Relaxed crystal structures

Ca2CuZn2As3 (P63/mmc), relaxed in r2SCAN:
{"group": "P6_3/mmc", "cell": {"a": 4.154, "c": 21.87}, "sites": [["Ca", "4e", 0, 0, 0.1595], ["Cu", "2c", "1/3", "2/3", 0.25], ["Zn", "4f", "1/3", "2/3", 0.5419], ["As", "2d", "1/3", "2/3", 0.75], ["As", "4f", "1/3", "2/3", 0.0767]]}

KCd2Zn2P3 (R-3m), relaxed in r2SCAN:
{"group": "R-3m", "cell": {"a": 4.087, "c": 37.139}, "sites": [["K", "3a", 0, 0, 0], ["Cd", "6c", 0, 0, 0.1999], ["Zn", "6c", 0, 0, 0.4039], ["P", "3b", 0, 0, 0.5], ["P", "6c", 0, 0, 0.2695]]}

KCd2Zn2P3 (R-3m), relaxed in r2SCAN:
{"group": "R-3m", "cell": {"a": 4.293, "c": 33.688}, "sites": [["K", "3a", 0, 0, 0], ["Zn", "6c", 0, 0, 0.1963], ["Cd", "6c", 0, 0, 0.4144], ["P", "3b", 0, 0, 0.5], ["P", "6c", 0, 0, 0.2667]]}

KZn4P3 (P4/mmm), relaxed in r2SCAN:
{"group": "P4/mmm", "cell": {"a": 4.012, "c": 9.919}, "sites": [["K", "1a", 0, 0, 0], ["Zn", "4i", 0, 0.5, 0.3402], ["P", "1b", 0, 0, 0.5], ["P", "2h", 0.5, 0.5, 0.2091]]}

KZn4As2P (P4/mmm), relaxed in r2SCAN:
{"group": "P4/mmm", "cell": {"a": 4.087, "c": 10.078}, "sites": [["K", "1a", 0, 0, 0], ["Zn", "4i", 0, 0.5, 0.3448], ["As", "2h", 0.5, 0.5, 0.2057], ["P", "1b", 0, 0, 0.5]]}
